Relaxed structures from a DFT study of these cases:
- the reaction SiMe3(NMe2) → SiMe3* + NMe2* (SiMe3(NMe2) = (dimethylamino)trimethylsilane) on bare Pt(111)
- the reaction SiMe3(NMe2) → C5H14NSi* + H* (by C-H scission; SiMe3(NMe2) = (dimethylamino)trimethylsilane) on bare Pt(111)
- (dimethylamino)trimethylsilane adsorbed on bare Pt(111)

They can include metastable forms and reference structures, such as a clean host or a free molecule. Learned potentials proposed many of the starting structures, and made any amorphous part.

A slab (C5H15NPt64Si), relaxed in r2SCAN+rVV10 with the first 32 atoms held:
86
Lattice="11.1024 0 0 -5.5512 9.615 0 0 0 27.5" pbc="T T F"
Pt 0 1.602 6
Pt 2.776 1.602 6
Pt 5.551 1.602 6
Pt 8.327 1.602 6
Pt -1.388 4.006 6
Pt 1.388 4.006 6
Pt 4.163 4.006 6
Pt 6.939 4.006 6
Pt -2.776 6.41 6
Pt 0 6.41 6
Pt 2.776 6.41 6
Pt 5.551 6.41 6
Pt -4.163 8.814 6
Pt -1.388 8.814 6
Pt 1.388 8.814 6
Pt 4.163 8.814 6
Pt 1.388 0.801 8.266
Pt 4.163 0.801 8.266
Pt 6.939 0.801 8.266
Pt 9.715 0.801 8.266
Pt 0 3.205 8.266
Pt 2.776 3.205 8.266
Pt 5.551 3.205 8.266
Pt 8.327 3.205 8.266
Pt -1.388 5.609 8.266
Pt 1.388 5.609 8.266
Pt 4.163 5.609 8.266
Pt 6.939 5.609 8.266
Pt -2.776 8.012 8.266
Pt 0 8.012 8.266
Pt 2.776 8.012 8.266
Pt 5.551 8.012 8.266
Pt 5.551 0 10.499
Pt -1.383 2.406 10.5
Pt 1.382 2.405 10.5
Pt 4.16 2.4 10.507
Pt 6.942 2.4 10.507
Pt 2.778 4.802 10.504
Pt 5.551 4.808 10.506
Pt 8.325 4.801 10.504
Pt -4.161 7.209 10.502
Pt 4.16 7.209 10.503
Pt -2.78 9.606 10.495
Pt 2.779 9.606 10.495
Pt 5.551 9.611 10.505
Pt 0 4.834 10.569
Pt -1.368 7.193 10.557
Pt 1.368 7.193 10.557
Pt -0.001 1.58 12.788
Pt 2.775 1.589 12.786
Pt 5.551 1.604 12.792
Pt 8.327 1.591 12.787
Pt -1.405 3.972 12.782
Pt 1.403 3.972 12.779
Pt 4.172 3.993 12.792
Pt 6.93 3.993 12.794
Pt -2.804 6.395 12.778
Pt 2.803 6.396 12.781
Pt 5.551 6.4 12.795
Pt -4.167 8.803 12.791
Pt -1.399 8.831 12.761
Pt 1.4 8.832 12.761
Pt 4.167 8.803 12.792
Pt 0.001 6.384 13.033
H 1.523 3.491 15.061
H -1.546 3.572 15.05
H -1.222 8.361 15.115
H 1.138 8.408 15.105
N -0.007 6.629 15.261
H -2.12 6.854 15.36
H 2.095 6.944 15.389
C -1.219 7.399 15.643
C 1.167 7.454 15.649
H 2.481 4.714 15.903
C -1.516 4.086 16.023
C 1.577 4.106 15.971
H -2.436 4.665 16.117
Si 0.028 5.081 16.271
H -1.218 7.598 16.72
H 1.14 7.671 16.722
H -1.534 3.302 16.788
H 1.704 3.412 16.81
C 0.06 5.609 18.073
H 0.964 6.15 18.355
H -0.806 6.197 18.381
H 0.044 4.688 18.663

A slab (C5H15NPt64Si), relaxed in r2SCAN+rVV10 with the first 32 atoms held:
86
Lattice="11.1024 0 0 -5.5512 9.615 0 0 0 27.5" pbc="T T F"
Pt 0 1.602 6
Pt 2.776 1.602 6
Pt 5.551 1.602 6
Pt 8.327 1.602 6
Pt -1.388 4.006 6
Pt 1.388 4.006 6
Pt 4.163 4.006 6
Pt 6.939 4.006 6
Pt -2.776 6.41 6
Pt 0 6.41 6
Pt 2.776 6.41 6
Pt 5.551 6.41 6
Pt -4.163 8.814 6
Pt -1.388 8.814 6
Pt 1.388 8.814 6
Pt 4.163 8.814 6
Pt 1.388 0.801 8.266
Pt 4.163 0.801 8.266
Pt 6.939 0.801 8.266
Pt 9.715 0.801 8.266
Pt 0 3.205 8.266
Pt 2.776 3.205 8.266
Pt 5.551 3.205 8.266
Pt 8.327 3.205 8.266
Pt -1.388 5.609 8.266
Pt 1.388 5.609 8.266
Pt 4.163 5.609 8.266
Pt 6.939 5.609 8.266
Pt -2.776 8.012 8.266
Pt 0 8.012 8.266
Pt 2.776 8.012 8.266
Pt 5.551 8.012 8.266
Pt 5.548 0.008 10.497
Pt 8.333 0.005 10.498
Pt 1.387 2.408 10.503
Pt 4.16 2.4 10.503
Pt 6.936 2.406 10.504
Pt 9.715 2.401 10.499
Pt -0.007 4.809 10.505
Pt 2.777 4.81 10.506
Pt 5.553 4.81 10.497
Pt 8.319 4.81 10.498
Pt -1.388 7.212 10.5
Pt 1.385 7.217 10.508
Pt 4.157 7.213 10.503
Pt -4.164 7.239 10.555
Pt -5.526 9.601 10.573
Pt -2.803 9.606 10.558
Pt -0.021 1.633 12.779
Pt 2.787 1.63 12.78
Pt 5.552 1.614 12.794
Pt 8.314 1.615 12.781
Pt -1.394 4.013 12.79
Pt 1.381 4.024 12.783
Pt 4.156 4.012 12.79
Pt 6.934 4.011 12.792
Pt -2.769 6.397 12.77
Pt -0.002 6.415 12.79
Pt 2.761 6.413 12.796
Pt 5.528 6.393 12.76
Pt -1.366 8.823 12.757
Pt 1.384 8.822 12.788
Pt 4.129 8.816 12.785
Pt -4.187 8.839 13.047
H 6.871 6.56 15.159
H -2.188 7.723 15.162
H 9.668 1.379 15.338
H 2.485 1.921 15.284
N -4.08 8.67 15.256
H 0.957 2.767 15.418
H 5.323 7.394 15.403
H 4.017 9.245 15.365
H -2.115 9.484 15.383
C 6.379 7.393 15.669
C -2.651 8.577 15.663
C 9.953 0.496 15.916
C 1.596 2.033 15.917
Si 0.688 0.434 16.216
H 6.49 7.252 16.75
H -2.581 8.423 16.745
H 9.432 0.533 16.877
H 1.924 2.457 16.871
C 0.915 0.01 18.032
H 5.947 8.718 18.343
H -3.595 9.559 18.35
H 0.466 0.84 18.588

A slab (C5H15NPt64Si), relaxed in r2SCAN+rVV10 with the first 32 atoms held:
86
Lattice="11.1024 0 0 -5.5512 9.615 0 0 0 27.5" pbc="T T F"
Pt 0 1.602 6
Pt 2.776 1.602 6
Pt 5.551 1.602 6
Pt 8.327 1.602 6
Pt -1.388 4.006 6
Pt 1.388 4.006 6
Pt 4.163 4.006 6
Pt 6.939 4.006 6
Pt -2.776 6.41 6
Pt 0 6.41 6
Pt 2.776 6.41 6
Pt 5.551 6.41 6
Pt -4.163 8.814 6
Pt -1.388 8.814 6
Pt 1.388 8.814 6
Pt 4.163 8.814 6
Pt 1.388 0.801 8.266
Pt 4.163 0.801 8.266
Pt 6.939 0.801 8.266
Pt 9.715 0.801 8.266
Pt 0 3.205 8.266
Pt 2.776 3.205 8.266
Pt 5.551 3.205 8.266
Pt 8.327 3.205 8.266
Pt -1.388 5.609 8.266
Pt 1.388 5.609 8.266
Pt 4.163 5.609 8.266
Pt 6.939 5.609 8.266
Pt -2.776 8.012 8.266
Pt 0 8.012 8.266
Pt 2.776 8.012 8.266
Pt 5.551 8.012 8.266
Pt 2.779 0.001 10.505
Pt 5.554 0.002 10.507
Pt 11.096 0.004 10.517
Pt -1.384 2.403 10.519
Pt 1.379 2.398 10.52
Pt 4.162 2.405 10.507
Pt 6.936 2.405 10.503
Pt 0.002 4.808 10.512
Pt 2.778 4.806 10.505
Pt 5.549 4.808 10.507
Pt 8.327 4.804 10.507
Pt -1.387 7.211 10.509
Pt 1.388 7.21 10.512
Pt 4.164 7.221 10.52
Pt 6.939 7.208 10.505
Pt 2.778 9.613 10.519
Pt 0.007 1.618 12.83
Pt 2.788 1.606 12.789
Pt 5.55 1.603 12.794
Pt 8.313 1.611 12.781
Pt -1.392 4.017 12.793
Pt 1.394 4.019 12.793
Pt 4.164 4.006 12.795
Pt 6.938 4.007 12.794
Pt -2.773 6.409 12.791
Pt -0.003 6.412 12.797
Pt 2.767 6.399 12.793
Pt 5.555 6.398 12.79
Pt -4.155 8.809 12.775
Pt -1.386 8.813 12.791
Pt 1.376 8.812 12.793
Pt 4.154 8.801 12.826
H 0.04 1.544 14.743
H 4.237 8.809 14.743
H 2.681 0.361 15.265
H 6.579 7.111 15.269
C -0.193 1.485 15.896
C 4.169 9.039 15.894
H -1.151 2.001 15.992
H 3.242 9.609 15.991
N 10.857 0.141 16.32
C 2.706 0.22 16.352
H 0.613 2.049 16.36
C 6.713 7.163 16.357
H 4.084 8.057 16.357
H -3.436 6.677 16.581
H -1.948 9.25 16.575
H 2.83 1.201 16.816
H 5.923 6.568 16.821
Si -4.351 8.923 16.952
C -4.459 8.99 18.815
H 1.071 0.407 19.173
H 5.743 8.49 19.179
H -3.596 8.497 19.269

A slab (C5H15NPt64Si), relaxed in r2SCAN+rVV10 with the first 32 atoms held:
86
Lattice="11.1024 0 0 -5.5512 9.615 0 0 0 27.5" pbc="T T F"
Pt 0 1.602 6
Pt 2.776 1.602 6
Pt 5.551 1.602 6
Pt 8.327 1.602 6
Pt -1.388 4.006 6
Pt 1.388 4.006 6
Pt 4.163 4.006 6
Pt 6.939 4.006 6
Pt -2.776 6.41 6
Pt 0 6.41 6
Pt 2.776 6.41 6
Pt 5.551 6.41 6
Pt -4.163 8.814 6
Pt -1.388 8.814 6
Pt 1.388 8.814 6
Pt 4.163 8.814 6
Pt 1.388 0.801 8.266
Pt 4.163 0.801 8.266
Pt 6.939 0.801 8.266
Pt 9.715 0.801 8.266
Pt 0 3.205 8.266
Pt 2.776 3.205 8.266
Pt 5.551 3.205 8.266
Pt 8.327 3.205 8.266
Pt -1.388 5.609 8.266
Pt 1.388 5.609 8.266
Pt 4.163 5.609 8.266
Pt 6.939 5.609 8.266
Pt -2.776 8.012 8.266
Pt 0 8.012 8.266
Pt 2.776 8.012 8.266
Pt 5.551 8.012 8.266
Pt 5.552 0 10.5
Pt -1.382 2.406 10.502
Pt 1.383 2.404 10.498
Pt 4.161 2.399 10.506
Pt 6.942 2.399 10.507
Pt 2.778 4.802 10.504
Pt 5.551 4.808 10.506
Pt 8.324 4.801 10.504
Pt -4.162 7.209 10.501
Pt 4.159 7.209 10.503
Pt -2.779 9.605 10.495
Pt 2.779 9.606 10.496
Pt 5.55 9.611 10.505
Pt -0.001 4.835 10.569
Pt -1.368 7.194 10.555
Pt 1.368 7.192 10.559
Pt -0.001 1.58 12.789
Pt 2.776 1.59 12.784
Pt 5.551 1.602 12.793
Pt 8.327 1.59 12.788
Pt -1.405 3.973 12.785
Pt 1.402 3.972 12.775
Pt 4.172 3.992 12.79
Pt 6.93 3.992 12.793
Pt -2.804 6.395 12.771
Pt 2.803 6.397 12.785
Pt 5.549 6.4 12.795
Pt -4.167 8.803 12.79
Pt -1.398 8.83 12.761
Pt 1.401 8.83 12.763
Pt 4.168 8.803 12.793
Pt 0.004 6.384 13.035
H 1.549 3.44 15.079
H -1.655 3.783 15.057
H -1.355 8.274 15.134
H 1.008 8.467 15.095
N -0.029 6.623 15.262
H -2.155 6.703 15.319
H 2.045 7.07 15.436
C -1.299 7.3 15.637
H 2.521 4.779 15.699
C 1.081 7.528 15.66
C 1.66 4.144 15.916
C -1.437 4.067 16.099
Si 0.103 5.085 16.276
H -2.323 4.564 16.497
H -1.294 3.133 16.651
H -1.336 7.467 16.719
H 1.011 7.764 16.727
H 1.902 3.544 16.801
C 0.221 5.626 18.07
H 1.183 6.083 18.309
H -0.572 6.299 18.399
H 0.139 4.718 18.675

A slab (C5H15NPt64Si), relaxed in r2SCAN+rVV10 with the first 32 atoms held:
86
Lattice="11.1024 0 0 -5.5512 9.615 0 0 0 27.5" pbc="T T F"
Pt 0 1.602 6
Pt 2.776 1.602 6
Pt 5.551 1.602 6
Pt 8.327 1.602 6
Pt -1.388 4.006 6
Pt 1.388 4.006 6
Pt 4.163 4.006 6
Pt 6.939 4.006 6
Pt -2.776 6.41 6
Pt 0 6.41 6
Pt 2.776 6.41 6
Pt 5.551 6.41 6
Pt -4.163 8.814 6
Pt -1.388 8.814 6
Pt 1.388 8.814 6
Pt 4.163 8.814 6
Pt 1.388 0.801 8.266
Pt 4.163 0.801 8.266
Pt 6.939 0.801 8.266
Pt 9.715 0.801 8.266
Pt 0 3.205 8.266
Pt 2.776 3.205 8.266
Pt 5.551 3.205 8.266
Pt 8.327 3.205 8.266
Pt -1.388 5.609 8.266
Pt 1.388 5.609 8.266
Pt 4.163 5.609 8.266
Pt 6.939 5.609 8.266
Pt -2.776 8.012 8.266
Pt 0 8.012 8.266
Pt 2.776 8.012 8.266
Pt 5.551 8.012 8.266
Pt 2.77 0.005 10.501
Pt 5.554 0.006 10.5
Pt -1.389 2.409 10.505
Pt 1.387 2.4 10.498
Pt 4.165 2.405 10.505
Pt 6.941 2.399 10.502
Pt 0.002 4.81 10.506
Pt 2.782 4.809 10.496
Pt 5.547 4.808 10.496
Pt 8.324 4.81 10.507
Pt -4.16 7.213 10.504
Pt -1.388 7.219 10.507
Pt 1.386 7.214 10.502
Pt 4.163 7.238 10.55
Pt 2.8 9.604 10.563
Pt 5.528 9.602 10.566
Pt 0.013 1.632 12.772
Pt 2.785 1.609 12.788
Pt 5.544 1.611 12.794
Pt 8.311 1.63 12.784
Pt -1.388 4.025 12.791
Pt 1.39 4.016 12.785
Pt 4.164 4.004 12.794
Pt 6.94 4.013 12.79
Pt -2.769 6.415 12.792
Pt -0.006 6.416 12.79
Pt 2.764 6.391 12.763
Pt 5.564 6.389 12.76
Pt -4.135 8.822 12.786
Pt -1.389 8.821 12.794
Pt 1.359 8.826 12.774
Pt 4.17 8.831 13.035
H 8.105 1.839 15.058
H 0.219 2.144 15.065
H 5.147 6.738 15.093
H 2.785 6.971 15.143
H 2.014 8.557 15.328
N 4.14 8.599 15.263
H 6.206 8.119 15.437
C 2.86 7.944 15.643
H 1.173 0.79 15.68
C 5.235 7.675 15.659
C 0.322 1.438 15.902
C 8.33 1.562 16.101
Si 9.855 0.523 16.272
H 7.441 1.082 16.513
H 8.491 2.5 16.641
H 5.161 7.439 16.726
H 2.824 7.781 16.726
H 0.579 2.035 16.785
C 4.426 9.598 18.067
H 5.383 9.128 18.3
H 3.626 8.938 18.402
H 9.913 0.894 18.67

A slab (C5H15NPt64Si), relaxed in r2SCAN+rVV10 with the first 32 atoms held:
86
Lattice="11.1024 0 0 -5.5512 9.615 0 0 0 27.5" pbc="T T F"
Pt 0 1.602 6
Pt 2.776 1.602 6
Pt 5.551 1.602 6
Pt 8.327 1.602 6
Pt -1.388 4.006 6
Pt 1.388 4.006 6
Pt 4.163 4.006 6
Pt 6.939 4.006 6
Pt -2.776 6.41 6
Pt 0 6.41 6
Pt 2.776 6.41 6
Pt 5.551 6.41 6
Pt -4.163 8.814 6
Pt -1.388 8.814 6
Pt 1.388 8.814 6
Pt 4.163 8.814 6
Pt 1.388 0.801 8.266
Pt 4.163 0.801 8.266
Pt 6.939 0.801 8.266
Pt 9.715 0.801 8.266
Pt 0 3.205 8.266
Pt 2.776 3.205 8.266
Pt 5.551 3.205 8.266
Pt 8.327 3.205 8.266
Pt -1.388 5.609 8.266
Pt 1.388 5.609 8.266
Pt 4.163 5.609 8.266
Pt 6.939 5.609 8.266
Pt -2.776 8.012 8.266
Pt 0 8.012 8.266
Pt 2.776 8.012 8.266
Pt 5.551 8.012 8.266
Pt 2.77 -0.001 10.507
Pt 5.551 0 10.505
Pt 8.326 0.002 10.5
Pt 11.092 0.001 10.495
Pt 1.387 2.404 10.499
Pt 4.16 2.409 10.508
Pt 6.932 2.406 10.504
Pt 2.77 4.815 10.496
Pt 5.556 4.811 10.501
Pt -1.392 7.215 10.504
Pt 1.383 7.208 10.503
Pt 4.159 7.212 10.505
Pt 6.937 7.206 10.499
Pt -1.393 2.43 10.555
Pt -2.753 4.793 10.569
Pt -0.027 4.799 10.558
Pt 0.008 1.585 12.762
Pt 2.774 1.602 12.792
Pt 5.533 1.601 12.793
Pt 8.298 1.585 12.773
Pt 1.408 4.008 12.762
Pt 4.152 4.013 12.788
Pt 6.899 4.008 12.785
Pt -2.8 6.439 12.775
Pt 0.002 6.439 12.783
Pt 2.767 6.419 12.793
Pt 5.529 6.42 12.79
Pt -4.177 8.821 12.784
Pt -1.396 8.828 12.79
Pt 1.377 8.817 12.794
Pt 4.151 8.816 12.79
Pt -1.411 4.021 13.035
H -3.216 6.795 15.049
H -0.402 1.928 15.131
H 6.614 3.826 15.056
H 0.901 3.907 15.097
H 8.939 1.979 15.33
N -1.214 3.883 15.262
H 0.172 5.489 15.423
C -1.226 2.445 15.64
C 0.112 4.426 15.657
H -1.6 7.013 15.732
C -2.575 6.556 15.911
C 6.97 3.878 16.097
Si -2.5 4.739 16.274
H 6.982 2.86 16.49
H -1.089 2.335 16.721
H 0.284 4.261 16.725
H 6.219 4.448 16.653
H -3.022 7.053 16.779
C -1.97 4.588 18.068
H -1.107 5.212 18.307
H -1.761 3.57 18.399
H -2.805 4.954 18.672

A slab (C5H15NPt64Si), relaxed in r2SCAN+rVV10 with the first 32 atoms held:
86
Lattice="11.1024 0 0 -5.5512 9.615 0 0 0 27.5" pbc="T T F"
Pt 0 1.602 6
Pt 2.776 1.602 6
Pt 5.551 1.602 6
Pt 8.327 1.602 6
Pt -1.388 4.006 6
Pt 1.388 4.006 6
Pt 4.163 4.006 6
Pt 6.939 4.006 6
Pt -2.776 6.41 6
Pt 0 6.41 6
Pt 2.776 6.41 6
Pt 5.551 6.41 6
Pt -4.163 8.814 6
Pt -1.388 8.814 6
Pt 1.388 8.814 6
Pt 4.163 8.814 6
Pt 1.388 0.801 8.266
Pt 4.163 0.801 8.266
Pt 6.939 0.801 8.266
Pt 9.715 0.801 8.266
Pt 0 3.205 8.266
Pt 2.776 3.205 8.266
Pt 5.551 3.205 8.266
Pt 8.327 3.205 8.266
Pt -1.388 5.609 8.266
Pt 1.388 5.609 8.266
Pt 4.163 5.609 8.266
Pt 6.939 5.609 8.266
Pt -2.776 8.012 8.266
Pt 0 8.012 8.266
Pt 2.776 8.012 8.266
Pt 5.551 8.012 8.266
Pt 2.778 -0.001 10.519
Pt 8.333 0.003 10.493
Pt 11.101 -0.001 10.489
Pt -1.392 2.437 10.545
Pt 1.4 2.396 10.506
Pt 4.165 2.403 10.52
Pt 6.931 2.405 10.504
Pt -0.019 4.8 10.55
Pt 2.774 4.815 10.491
Pt 5.56 4.811 10.495
Pt -4.143 7.192 10.531
Pt -1.403 7.217 10.545
Pt 1.385 7.209 10.493
Pt 4.171 7.213 10.502
Pt 0.001 9.612 10.514
Pt -2.746 4.82 10.595
Pt 0.009 1.589 12.769
Pt 2.743 1.625 12.835
Pt 5.584 1.624 12.828
Pt 8.321 1.581 12.769
Pt 1.416 4.013 12.76
Pt 4.164 4.037 12.779
Pt 6.918 4.012 12.768
Pt 0.032 6.439 12.772
Pt 2.782 6.418 12.791
Pt 5.534 6.422 12.788
Pt -4.194 8.812 12.773
Pt -1.373 8.794 12.818
Pt 1.419 8.807 12.786
Pt 4.164 8.819 12.795
Pt -1.392 4.009 12.999
Pt -2.789 6.439 12.968
H 4.162 0.821 13.693
C -2.768 6.591 15.02
H 6.715 3.304 15.099
N -1.286 3.969 15.184
H 0.834 3.988 15.161
H -0.502 2.008 15.311
H 8.83 2.094 15.344
H 0.086 5.587 15.347
H -3.689 7.103 15.326
H -1.932 7.246 15.291
C 0.011 4.536 15.635
C -1.357 2.576 15.69
Si -2.658 4.97 15.902
C 6.891 3.948 15.968
H 6.031 4.62 16.039
H 0.1 4.438 16.722
H -1.327 2.577 16.787
H 6.897 3.309 16.856
C -2.193 5.33 17.685
H -1.367 6.036 17.778
H -3.067 5.784 18.162
H -1.949 4.432 18.258

A slab (C5H15NPt64Si), relaxed in r2SCAN+rVV10 with the first 32 atoms held:
86
Lattice="11.1024 0 0 -5.5512 9.615 0 0 0 27.5" pbc="T T F"
Pt 0 1.602 6
Pt 2.776 1.602 6
Pt 5.551 1.602 6
Pt 8.327 1.602 6
Pt -1.388 4.006 6
Pt 1.388 4.006 6
Pt 4.163 4.006 6
Pt 6.939 4.006 6
Pt -2.776 6.41 6
Pt 0 6.41 6
Pt 2.776 6.41 6
Pt 5.551 6.41 6
Pt -4.163 8.814 6
Pt -1.388 8.814 6
Pt 1.388 8.814 6
Pt 4.163 8.814 6
Pt 1.388 0.801 8.266
Pt 4.163 0.801 8.266
Pt 6.939 0.801 8.266
Pt 9.715 0.801 8.266
Pt 0 3.205 8.266
Pt 2.776 3.205 8.266
Pt 5.551 3.205 8.266
Pt 8.327 3.205 8.266
Pt -1.388 5.609 8.266
Pt 1.388 5.609 8.266
Pt 4.163 5.609 8.266
Pt 6.939 5.609 8.266
Pt -2.776 8.012 8.266
Pt 0 8.012 8.266
Pt 2.776 8.012 8.266
Pt 5.551 8.012 8.266
Pt 2.765 0.001 10.474
Pt 11.086 0.012 10.497
Pt -1.376 2.423 10.531
Pt 1.373 2.413 10.501
Pt 4.166 2.391 10.5
Pt 6.957 2.396 10.503
Pt -2.746 4.786 10.539
Pt 2.778 4.781 10.488
Pt 5.573 4.794 10.504
Pt -4.146 7.204 10.503
Pt -1.375 7.193 10.522
Pt 1.385 7.187 10.518
Pt 4.189 7.204 10.487
Pt 0.018 9.603 10.513
Pt 2.737 9.572 10.583
Pt -0.016 4.853 10.658
Pt 2.883 6.337 12.709
Pt -1.454 8.841 12.692
Pt 0.019 1.579 12.807
Pt 2.781 1.599 12.785
Pt 5.572 1.591 12.772
Pt 8.356 1.576 12.781
Pt 1.429 3.952 12.81
Pt 4.208 3.965 12.792
Pt 6.965 3.985 12.801
Pt -2.762 6.386 12.788
Pt 5.601 6.378 12.794
Pt -4.164 8.798 12.787
Pt 4.228 8.789 12.799
Pt 1.451 8.763 12.908
Pt -1.379 3.965 13.027
Pt 0.074 6.367 12.978
N 0.727 7.663 14.531
H -1.14 8.673 14.807
H 2.531 6.58 14.895
Si -1.562 3.692 15.344
C 1.768 7.152 15.44
C -0.267 8.329 15.386
H 9.129 1.23 15.583
H 7.597 2.127 15.583
H 0.818 4.393 15.709
H -2.122 6.11 15.695
H 0.637 2.647 15.809
H 7.544 5.099 15.769
C 8.636 2.146 15.921
H 2.256 7.994 15.941
H 0.19 9.2 15.865
C 0.167 3.598 16.075
C -2.505 5.153 16.056
H 1.307 6.499 16.187
H -0.618 7.63 16.151
H 8.637 2.147 17.019
H 0.112 3.661 17.169
H -2.444 5.139 17.15
